Relaxed point defects in Cu2GaAlTe4 (I-4)

Each is one defect in a periodic cell, named by the atoms that it adds and removes. Nearby atoms may have rearranged, and its site needn't be the most stable one. Unless it was free, the lattice is the bulk crystal's, which may come from another functional.

Ag in place of one Ga atom (AgAl6Cu12Ga5Te24, charge -2), relaxed in r2SCAN+rVV10:
48
Lattice="9.0138 3.0046 5.9779 3.0046 9.0138 -5.9779 -3.0046 9.0138 5.9779" pbc="T T T"
Cu 2.958 12.04 -3.041
Te 4.564 7.38 -1.562
Te 1.447 10.627 -1.57
Te 1.514 4.562 -1.493
Te 7.478 10.573 -1.52
Te 4.481 13.411 -1.489
Cu 0.031 5.996 0.026
Cu 6.018 6.012 0.013
Ag 3.001 9.007 -0.023
Ga 8.981 9.045 0.007
Cu 5.989 11.999 0.011
Cu 11.994 12.022 0.042
Ga 2.993 14.992 -0.001
Te 4.59 16.527 1.444
Te 1.455 1.497 1.515
Te 4.551 4.528 1.518
Te 7.444 7.52 1.52
Te 10.552 10.511 1.525
Te 1.457 13.464 1.481
Te 7.42 13.516 1.463
Te 1.387 7.47 1.569
Te 4.626 10.539 1.569
Cu 5.997 3.009 2.99
Al 2.915 6.01 2.993
Al 9.021 6.015 2.994
Cu -0.028 8.985 3.034
Cu 6.055 9.053 3.037
Al 3.095 12.013 2.978
Al 9.011 12.088 2.999
Cu 0.027 14.983 2.951
Cu 6.003 15.027 2.973
Al 2.996 17.946 2.993
Te 4.508 7.559 4.441
Te 7.512 4.453 4.491
Te -1.553 7.559 4.517
Te 1.516 10.476 4.458
Te 7.579 10.467 4.51
Te 4.529 13.602 4.518
Te 7.481 16.486 4.491
Cu 3.029 9.023 5.931
Cu 8.994 15.015 5.941
Ga 5.972 6.015 5.98
Ga 0.02 12.008 5.99
Ga 6.047 12.018 5.965
Te 7.533 7.537 7.44
Te 4.447 10.529 7.463
Te 7.585 13.52 7.496
Al 5.99 9.014 8.97

Ag in place of one Ga atom (AgAl6Cu12Ga5Te24), relaxed in r2SCAN+rVV10:
48
Lattice="9.0138 3.0046 5.9779 3.0046 9.0138 -5.9779 -3.0046 9.0138 5.9779" pbc="T T T"
Cu 2.981 9.024 -5.928
Cu 2.949 12.033 -3.006
Te 1.505 4.593 -1.472
Te 4.563 7.402 -1.522
Te 1.414 10.635 -1.54
Te 7.465 10.584 -1.513
Te 4.472 13.419 -1.481
Ga 3.009 3.01 0.019
Cu 0.028 6.028 0.049
Cu 6.021 6.014 0.019
Ag 2.999 9.034 -0.014
Ga 8.983 9.046 -0.012
Cu 5.972 11.991 0.019
Ga 2.987 15.007 -0.001
Te 1.431 1.512 1.525
Te 4.558 4.533 1.527
Te 7.441 7.533 1.522
Te 10.562 10.507 1.523
Te 1.431 13.497 1.498
Te 7.392 13.53 1.471
Te 4.584 16.527 1.457
Te 1.382 7.518 1.593
Te 4.621 10.536 1.601
Cu 5.995 3.012 3.001
Al 2.939 6.015 2.998
Al 9.017 6.025 2.995
Cu 6.059 9.054 3.046
Al 3.045 12.028 2.997
Al 9.01 12.082 2.963
Cu 0.026 15.005 2.983
Cu 6.003 15.04 2.986
Al 2.984 17.959 2.974
Cu -0.037 8.997 3.055
Te 7.511 4.449 4.497
Te -1.56 7.574 4.525
Te 4.507 7.584 4.464
Te 1.502 10.47 4.492
Te 7.576 10.482 4.517
Te 4.524 13.619 4.511
Te 7.488 16.494 4.483
Ga 5.977 6.014 5.964
Cu 3.022 9.024 5.959
Ga 6.03 12.039 5.968
Cu 8.98 15.041 5.961
Te 7.551 7.531 7.461
Te 4.433 10.547 7.464
Te 7.587 13.531 7.501
Al 5.988 9.038 8.955

Ag in place of one Ga atom (AgAl6Cu12Ga5Te24, charge +2), relaxed in r2SCAN+rVV10:
48
Lattice="9.0138 3.0046 5.9779 3.0046 9.0138 -5.9779 -3.0046 9.0138 5.9779" pbc="T T T"
Cu 2.992 9.034 -5.939
Cu 2.998 6.001 -2.979
Al 5.99 8.999 -2.972
Cu 2.977 12.044 -2.977
Te 1.487 4.571 -1.493
Te 4.556 7.377 -1.514
Te 7.478 10.614 -1.478
Te 1.44 10.661 -1.508
Te 4.481 13.432 -1.46
Cu -0.007 5.988 0.026
Ag 2.983 9.012 -0.002
Ga 8.987 9.059 0.008
Cu 5.989 12.022 0.045
Ga 3.011 15.055 0
Te 1.42 1.515 1.529
Te 4.563 4.503 1.509
Te 1.358 7.47 1.545
Te 7.437 7.517 1.506
Te 10.577 10.541 1.528
Te 1.432 13.543 1.508
Te 7.4 13.556 1.496
Te 4.585 16.551 1.499
Te 4.634 10.529 1.571
Cu 5.995 3.006 2.998
Al 2.954 6.003 2.976
Cu -0.016 8.996 3.026
Cu 6.052 9.031 3.028
Al 3.028 12.018 2.977
Al 9.004 12.091 2.99
Cu 6.005 15.054 3.007
Te 7.509 4.434 4.486
Te -1.533 7.599 4.509
Te 4.489 7.581 4.463
Te 1.506 10.448 4.483
Te 7.549 10.466 4.505
Te 4.521 13.608 4.495
Te 7.489 16.507 4.499
Ga 5.984 6.011 5.945
Cu 3.021 9.017 5.968
Ga -0.002 12.014 5.977
Ga 6.005 12.017 5.965
Cu 3.012 15.015 5.978
Cu 8.989 15.065 5.986
Te 7.553 7.507 7.476
Te 4.424 10.533 7.473
Te 7.595 13.51 7.468
Al 6.003 15.008 8.947
Al 5.996 9.043 8.955

Ag in place of one Ga atom (AgAl6Cu12Ga5Te24, charge -4), relaxed in r2SCAN+rVV10:
48
Lattice="9.0138 3.0046 5.9779 3.0046 9.0138 -5.9779 -3.0046 9.0138 5.9779" pbc="T T T"
Cu 2.987 12.059 -3.11
Te 1.487 10.604 -1.653
Te 4.644 7.383 -1.633
Te 4.49 13.428 -1.541
Te 1.499 4.638 -1.417
Te 7.438 10.651 -1.438
Ag 3.042 8.979 -0.099
Ga 9.003 9.063 -0.022
Cu -0.005 6.057 0.06
Cu 5.936 12.071 0.055
Ga 3.015 14.962 0.213
Te 1.477 1.493 1.472
Te 4.579 4.566 1.466
Te 7.478 7.52 1.484
Te 10.603 10.535 1.467
Te 1.3 13.333 1.531
Te 7.435 13.561 1.464
Te 4.728 16.665 1.491
Te 1.409 7.516 1.559
Te 4.578 10.557 1.552
Al 9.019 12.052 2.949
Cu 5.943 3.051 3.02
Al 2.906 5.988 2.955
Cu -0.023 9.004 3.044
Cu 6.081 9.076 2.957
Al 3.057 12.033 2.995
Cu 0.01 15.001 2.961
Cu 5.993 15.037 3.004
Al 3.08 18.015 2.976
Te 7.554 4.492 4.434
Te 4.545 7.543 4.358
Te 7.611 10.471 4.435
Te -1.54 7.515 4.463
Te 1.534 10.457 4.477
Te 4.587 13.507 4.505
Te 7.492 16.475 4.501
Cu 3.072 8.982 5.806
Cu 9.027 14.989 5.806
Ga 5.99 6.026 5.947
Cu 3.099 15.001 5.907
Ga 0.042 12.019 5.967
Ga 6.103 11.919 6.24
Te 7.497 7.573 7.438
Te 4.221 10.391 7.542
Te 7.734 13.685 7.546
Al 5.923 9.046 8.971
Al 6.107 15.104 8.961
Cu 6.031 12.024 11.898

Ag in place of one Ga atom (AgAl6Cu12Ga5Te24, charge -1, atomic moments summing to 0.8 μB), relaxed in r2SCAN+rVV10:
48
Lattice="9.0138 3.0046 5.9779 3.0046 9.0138 -5.9779 -3.0046 9.0138 5.9779" pbc="T T T"
Cu 2.981 9.018 -5.933
Cu 2.959 12.036 -3.028
Te 1.437 10.629 -1.559
Te 1.515 4.575 -1.484
Te 4.568 7.385 -1.546
Te 7.482 10.57 -1.518
Te 4.478 13.415 -1.486
Cu 0.038 6.017 0.036
Ag 3.005 9.015 -0.022
Ga 8.99 9.036 -0.003
Cu 5.986 11.989 0.009
Ga 2.993 15 0.001
Te 1.447 1.5 1.518
Te 4.562 4.527 1.518
Te 7.449 7.52 1.519
Te 10.561 10.504 1.523
Te 1.45 13.475 1.486
Te 7.411 13.516 1.466
Te 4.592 16.523 1.451
Te 1.391 7.495 1.588
Te 4.63 10.533 1.586
Cu 5.999 3.009 2.995
Al 2.937 6.006 2.997
Al 9.023 6.017 2.997
Cu -0.033 8.992 3.046
Cu 6.06 9.044 3.041
Al 3.071 12.018 2.99
Al 9.016 12.079 2.98
Cu 0.032 14.988 2.965
Cu 6.007 15.027 2.977
Al 2.994 17.95 2.983
Te 7.513 4.449 4.494
Te -1.554 7.566 4.52
Te 4.51 7.568 4.456
Te 1.512 10.47 4.474
Te 7.577 10.471 4.512
Te 4.531 13.604 4.513
Te 7.49 16.482 4.483
Cu 3.027 9.022 5.947
Cu 8.992 15.022 5.949
Ga 5.98 6.013 5.974
Ga 0.016 12.013 5.994
Ga 6.04 12.025 5.971
Cu 3.022 15.023 5.991
Te 7.549 7.537 7.45
Te 4.443 10.535 7.465
Te 7.589 13.525 7.497
Al 5.992 9.024 8.965

Ag in place of one Ga atom (AgAl6Cu12Ga5Te24, charge +1, atomic moments summing to 0.7 μB), relaxed in r2SCAN+rVV10:
48
Lattice="9.0138 3.0046 5.9779 3.0046 9.0138 -5.9779 -3.0046 9.0138 5.9779" pbc="T T T"
Cu 2.987 9.028 -5.936
Cu 2.959 12.039 -2.998
Te 1.493 4.58 -1.48
Te 4.553 7.385 -1.523
Te 1.427 10.648 -1.528
Te 7.474 10.596 -1.498
Te 4.477 13.419 -1.47
Ga 3.008 3.008 0.011
Cu 0.011 6.012 0.041
Cu 6.016 6.01 0.007
Ag 2.986 9.025 -0.009
Ga 8.984 9.049 -0.003
Cu 5.987 12.004 0.031
Ga 3.001 15.028 -0.004
Te 1.423 1.515 1.525
Te 4.562 4.522 1.521
Te 7.439 7.523 1.514
Te 10.569 10.524 1.52
Te 1.435 13.519 1.503
Te 7.396 13.543 1.484
Te 4.582 16.536 1.481
Te 1.373 7.493 1.575
Te 4.63 10.532 1.587
Cu 5.996 3.011 3
Al 2.949 6.01 2.994
Cu -0.028 8.998 3.043
Cu 6.058 9.043 3.038
Al 3.041 12.022 2.99
Al 9.006 12.087 2.974
Cu 0.004 15.006 2.987
Cu 6.005 15.046 2.998
Al 2.983 17.988 2.989
Te 7.509 4.443 4.492
Te -1.548 7.583 4.516
Te 4.5 7.586 4.467
Te 1.504 10.459 4.49
Te 7.563 10.475 4.513
Te 4.523 13.616 4.505
Te 7.49 16.502 4.489
Ga 5.979 6.013 5.955
Cu 3.02 9.021 5.967
Ga 6.018 12.028 5.968
Cu 8.986 15.055 5.974
Te 7.55 7.52 7.465
Te 4.428 10.542 7.469
Te 7.593 13.521 7.484
Al 5.991 9.04 8.953
Al 6.007 15.023 8.96

Ag in place of one Ga atom (AgAl6Cu12Ga5Te24, charge +2), relaxed in HSE06:
48
Lattice="9.0138 3.0046 5.9779 3.0046 9.0138 -5.9779 -3.0046 9.0138 5.9779" pbc="T T T"
Cu 2.994 9.03 -5.937
Cu 2.988 6.003 -2.971
Al 5.993 9.003 -2.975
Cu 2.98 12.045 -2.98
Te 1.474 4.546 -1.496
Te 4.565 7.39 -1.516
Te 1.434 10.647 -1.514
Te 7.466 10.59 -1.479
Te 4.48 13.445 -1.452
Ga 2.999 3.004 0
Cu -0.001 5.989 0.034
Ag 2.977 9.015 -0.015
Ga 8.992 9.057 -0.004
Cu 5.99 12.019 0.049
Ga 3.011 15.063 -0.001
Te 1.442 1.513 1.531
Te 4.536 4.505 1.506
Te 7.465 7.527 1.501
Te 10.55 10.537 1.532
Te 1.455 13.556 1.52
Te 7.422 13.56 1.497
Te 4.565 16.545 1.507
Te 1.382 7.472 1.552
Te 4.618 10.521 1.576
Cu 5.987 3.01 2.999
Al 2.957 5.996 2.982
Cu -0.015 9.001 3.024
Cu 6.055 9.028 3.032
Al 3.022 12.015 2.983
Al 8.999 12.088 2.984
Cu 6.011 15.055 3.014
Te 7.517 4.451 4.484
Te -1.537 7.578 4.499
Te 4.475 7.565 4.458
Te 1.508 10.469 4.485
Te 7.562 10.482 4.502
Te 4.518 13.589 4.492
Te 7.506 16.525 4.497
Ga 5.983 6.01 5.927
Cu 3.018 9.02 5.977
Ga 6.008 12.012 5.962
Cu 3.015 15.018 5.98
Cu 8.994 15.066 5.995
Te 7.53 7.499 7.476
Te 4.446 10.543 7.478
Te 7.571 13.508 7.464
Al 5.994 9.046 8.95
Al 6 15.006 8.945

Ag in place of one Ga atom (AgAl6Cu12Ga5Te24, charge +1, atomic moments summing to 0.7 μB), relaxed in HSE06:
48
Lattice="9.0138 3.0046 5.9779 3.0046 9.0138 -5.9779 -3.0046 9.0138 5.9779" pbc="T T T"
Cu 2.991 9.026 -5.936
Cu 2.964 12.039 -3.001
Te 1.484 4.559 -1.488
Te 4.555 7.399 -1.527
Te 1.425 10.631 -1.533
Te 7.458 10.571 -1.498
Te 4.474 13.438 -1.468
Ga 3.001 3.009 0.008
Cu 0.018 6.015 0.045
Cu 6.012 6.017 0.012
Ag 2.979 9.032 -0.016
Ga 8.991 9.048 -0.016
Cu 5.976 11.997 0.034
Ga 3.004 15.036 -0.003
Te 1.449 1.513 1.526
Te 4.529 4.518 1.517
Te 7.468 7.535 1.511
Te 10.539 10.524 1.523
Te 1.466 13.522 1.516
Te 7.412 13.543 1.479
Te 4.56 16.538 1.48
Te 1.403 7.493 1.583
Te 4.609 10.515 1.6
Cu 5.986 3.013 3.002
Al 2.953 5.998 2.999
Cu -0.023 9 3.043
Cu 6.064 9.04 3.049
Al 3.042 12.019 3
Al 9.005 12.091 2.966
Cu -0.002 15.008 2.986
Cu 6.002 15.045 2.997
Al 2.985 17.991 2.984
Te 7.517 4.459 4.488
Te -1.547 7.563 4.509
Te 4.487 7.564 4.463
Te 1.508 10.483 4.49
Te 7.58 10.502 4.511
Te 4.516 13.6 4.509
Te 7.502 16.513 4.482
Ga 5.982 6.01 5.939
Cu 3.02 9.027 5.972
Ga 6.019 12.026 5.967
Cu 8.991 15.054 5.985
Te 7.529 7.518 7.467
Te 4.451 10.55 7.476
Te 7.568 13.518 7.487
Al 5.989 9.044 8.953
Al 6.004 15.022 8.959

Ag in place of one Ga atom (AgAl6Cu12Ga5Te24), relaxed in HSE06:
48
Lattice="9.0138 3.0046 5.9779 3.0046 9.0138 -5.9779 -3.0046 9.0138 5.9779" pbc="T T T"
Cu 2.982 9.026 -5.926
Cu 2.946 12.025 -3.009
Te 1.498 4.58 -1.48
Te 4.565 7.423 -1.517
Te 1.407 10.615 -1.536
Te 7.45 10.556 -1.518
Te 4.472 13.433 -1.485
Ga 3.001 3.013 0.015
Cu 6.016 6.02 0.026
Ag 3 9.036 -0.02
Ga 8.988 9.049 -0.025
Cu 5.963 11.98 0.023
Ga 2.995 15.008 -0.002
Cu 0.032 6.036 0.052
Te 4.568 16.533 1.449
Te 1.461 1.51 1.527
Te 4.524 4.528 1.526
Te 7.473 7.542 1.519
Te 10.535 10.503 1.522
Te 1.46 13.494 1.497
Te 7.411 13.526 1.467
Te 1.407 7.53 1.602
Te 4.6 10.519 1.617
Cu 5.985 3.014 3.003
Al 2.938 6.008 2.999
Al 9.018 6.027 2.996
Al 3.046 12.033 3.001
Al 9.018 12.086 2.953
Cu 0.031 15.01 2.979
Cu 5.996 15.038 2.982
Al 2.981 17.95 2.972
Cu -0.037 8.998 3.066
Cu 6.067 9.049 3.056
Te 7.519 4.467 4.49
Te -1.562 7.551 4.527
Te 4.495 7.56 4.459
Te 1.508 10.499 4.489
Te 7.59 10.513 4.511
Te 4.518 13.603 4.517
Te 7.491 16.504 4.477
Ga 5.981 6.011 5.95
Cu 3.026 9.035 5.96
Ga 6.027 12.036 5.966
Cu 8.979 15.036 5.968
Te 7.528 7.531 7.464
Te 4.458 10.553 7.476
Te 7.563 13.526 7.505
Al 5.985 9.04 8.962

Ag in place of one Ga atom (AgAl6Cu12Ga5Te24, charge -1, atomic moments summing to 0.8 μB), relaxed in HSE06:
48
Lattice="9.0138 3.0046 5.9779 3.0046 9.0138 -5.9779 -3.0046 9.0138 5.9779" pbc="T T T"
Cu 2.983 9.022 -5.93
Cu 2.954 12.029 -3.033
Te 1.428 10.613 -1.558
Te 1.509 4.56 -1.491
Te 4.571 7.406 -1.542
Te 7.466 10.548 -1.523
Te 4.482 13.424 -1.494
Cu 0.043 6.026 0.04
Cu 6.022 6.016 0.021
Ag 3.005 9.021 -0.032
Ga 8.991 9.042 -0.014
Cu 5.974 11.978 0.015
Ga 3.003 14.992 -0.001
Te 4.569 16.53 1.441
Te 1.482 1.499 1.521
Te 4.524 4.525 1.518
Te 7.482 7.527 1.521
Te 10.532 10.501 1.521
Te 1.479 13.471 1.489
Te 7.429 13.51 1.463
Te 1.422 7.508 1.593
Te 4.602 10.518 1.6
Cu 5.991 3.011 2.993
Al 2.935 6.002 3.001
Al 9.025 6.017 2.999
Cu 6.067 9.045 3.048
Al 3.072 12.023 2.997
Al 9.024 12.083 2.976
Cu 0.036 14.995 2.961
Cu 5.999 15.028 2.971
Al 2.993 17.941 2.985
Cu -0.033 8.99 3.053
Te 7.517 4.47 4.489
Te -1.552 7.54 4.528
Te 4.504 7.543 4.45
Te 1.518 10.493 4.472
Te 7.592 10.5 4.507
Te 4.528 13.588 4.519
Te 7.489 16.498 4.476
Cu 3.033 9.028 5.948
Ga 5.981 6.009 5.967
Ga 0.009 12.014 5.988
Ga 6.039 12.022 5.968
Cu 8.99 15.022 5.955
Te 7.525 7.538 7.449
Te 4.472 10.536 7.475
Te 7.563 13.52 7.499
Al 5.993 9.024 8.973

Ag in place of one Ga atom (AgAl6Cu12Ga5Te24, charge -2), relaxed in HSE06:
48
Lattice="9.0138 3.0046 5.9779 3.0046 9.0138 -5.9779 -3.0046 9.0138 5.9779" pbc="T T T"
Cu 2.952 12.039 -3.048
Te 4.565 7.399 -1.558
Te 1.448 10.613 -1.568
Te 1.511 4.548 -1.5
Te 7.468 10.55 -1.525
Te 4.486 13.421 -1.495
Cu 0.04 6.006 0.029
Cu 6.016 6.021 0.023
Ag 3.003 9.009 -0.024
Ga 8.984 9.044 -0.005
Cu 5.982 11.992 0.015
Cu 11.992 12.026 0.045
Ga 3.002 14.98 -0.005
Te 4.566 16.53 1.432
Te 1.486 1.497 1.519
Te 4.514 4.527 1.515
Te 7.476 7.529 1.529
Te 10.514 10.514 1.527
Te 1.486 13.459 1.488
Te 7.44 13.511 1.461
Te 1.414 7.478 1.575
Te 4.604 10.529 1.572
Cu 0.03 14.993 2.945
Cu 5.99 3.011 2.985
Al 2.907 6.01 2.995
Al 9.024 6.013 2.997
Cu -0.028 8.982 3.039
Cu 6.055 9.056 3.044
Al 3.106 12.009 2.978
Al 9.013 12.1 3.004
Cu 5.993 15.025 2.965
Al 2.996 17.935 2.995
Te 4.502 7.53 4.435
Te 7.508 4.477 4.49
Te -1.553 7.535 4.525
Te 1.526 10.496 4.454
Te 7.591 10.491 4.507
Te 4.524 13.586 4.526
Te 7.479 16.498 4.481
Cu 3.036 9.026 5.934
Cu 8.995 15.014 5.944
Ga 5.967 6.016 5.984
Ga 0.016 12.004 5.979
Ga 6.048 12.016 5.96
Te 7.509 7.543 7.434
Te 4.477 10.531 7.472
Te 7.561 13.517 7.496
Al 5.992 9.011 8.975

Ag in place of one Ga atom (AgAl6Cu12Ga5Te24, charge -4), relaxed in HSE06:
48
Lattice="9.0138 3.0046 5.9779 3.0046 9.0138 -5.9779 -3.0046 9.0138 5.9779" pbc="T T T"
Cu 2.984 12.067 -3.118
Te 1.494 10.585 -1.666
Te 4.637 7.412 -1.632
Te 4.491 13.441 -1.533
Te 1.503 4.62 -1.413
Te 7.431 10.619 -1.432
Ag 3.04 8.984 -0.1
Ga 9.006 9.06 -0.022
Cu 0.006 6.07 0.063
Cu 5.931 12.063 0.063
Ga 3.01 14.964 0.218
Te 1.511 1.493 1.481
Te 4.552 4.562 1.474
Te 7.502 7.517 1.484
Te 10.574 10.535 1.469
Te 1.317 13.321 1.531
Te 7.462 13.558 1.457
Te 4.72 16.676 1.479
Te 1.439 7.53 1.566
Te 4.546 10.548 1.555
Al 9.023 12.057 2.949
Cu 5.939 3.043 3.026
Al 2.897 5.986 2.955
Cu -0.025 9.003 3.049
Cu 6.085 9.085 2.954
Al 3.062 12.038 2.991
Cu 0.014 15.003 2.956
Cu 5.983 15.03 3
Al 3.087 18.004 2.978
Te 4.545 7.515 4.339
Te 7.556 4.518 4.435
Te 7.623 10.492 4.431
Te -1.546 7.491 4.466
Te 1.539 10.485 4.467
Te 4.579 13.488 4.513
Te 7.486 16.485 4.501
Cu 3.074 8.978 5.788
Cu 9.036 14.983 5.799
Ga 5.992 6.032 5.943
Cu 3.086 15.006 5.906
Ga 0.045 12.017 5.964
Ga 6.104 11.915 6.249
Te 7.469 7.585 7.432
Te 4.221 10.37 7.547
Te 7.732 13.704 7.553
Al 5.91 9.046 8.975
Al 6.116 15.109 8.965
Cu 6.031 12.025 11.906
